Relaxed point defects in AgTe4Rb2PbBi (P3m1)

Each is one defect in a periodic cell, named by the atoms that it adds and removes. Nearby atoms may have rearranged, and its site needn't be the most stable one. Unless it was free, the lattice is the bulk crystal's, which may come from another functional.

One Ag vacancy (Ag5Bi6Pb6Rb12Te24), relaxed in r2SCAN+rVV10:
53
Lattice="-4.6631 8.0768 0 11.6578 4.0384 0 20.9841 4.0384 -17.3121" pbc="T T T"
Rb 23.256 8.043 -14.74
Rb 18.705 8.054 -14.744
Rb 27.999 8.092 -14.733
Rb 20.958 12.1 -14.75
Rb 25.659 12.119 -14.719
Rb 16.328 12.173 -14.745
Te 16.331 6.735 -12.319
Te 20.982 6.73 -12.279
Te 25.646 6.732 -12.337
Te 13.997 10.775 -12.321
Te 18.647 10.766 -12.325
Te 23.313 10.766 -12.333
Pb 13.991 5.385 -10.727
Pb 18.649 5.383 -10.697
Pb 11.659 9.425 -10.729
Pb 16.327 9.427 -10.712
Pb 20.982 9.435 -10.707
Pb 18.665 13.456 -10.709
Te 11.656 4.036 -8.533
Te 9.323 8.076 -8.528
Te 13.988 8.077 -8.535
Te 18.655 8.081 -8.524
Te 11.653 12.112 -8.531
Te 16.325 12.115 -8.527
Bi 9.329 2.691 -6.815
Bi 6.992 6.733 -6.812
Bi 11.659 6.729 -6.829
Bi 16.318 6.73 -6.822
Bi 9.322 10.769 -6.822
Bi 13.987 10.767 -6.82
Te 4.655 5.379 -5.109
Te 9.33 5.385 -5.121
Te 13.992 5.384 -5.126
Te 2.327 9.422 -5.111
Te 7.002 9.429 -5.102
Te 11.658 9.425 -5.127
Rb 2.281 4.009 -2.617
Rb 7.012 4.051 -2.624
Rb 11.665 4.087 -2.609
Rb -0.027 8.061 -2.611
Rb 4.67 8.078 -2.635
Rb 9.371 8.058 -2.611
Te 2.235 1.393 -0.036
Ag 4.607 2.655 -0.022
Te -0.01 5.276 -0.037
Te 4.663 5.387 -0.029
Te 9.429 5.441 -0.036
Ag 2.27 6.699 -0.022
Ag 7.046 6.698 -0.022
Ag -2.272 6.765 -0.024
Te 2.331 9.42 -0.031
Te 7.001 9.429 -0.028
Ag 4.653 10.825 -0.022
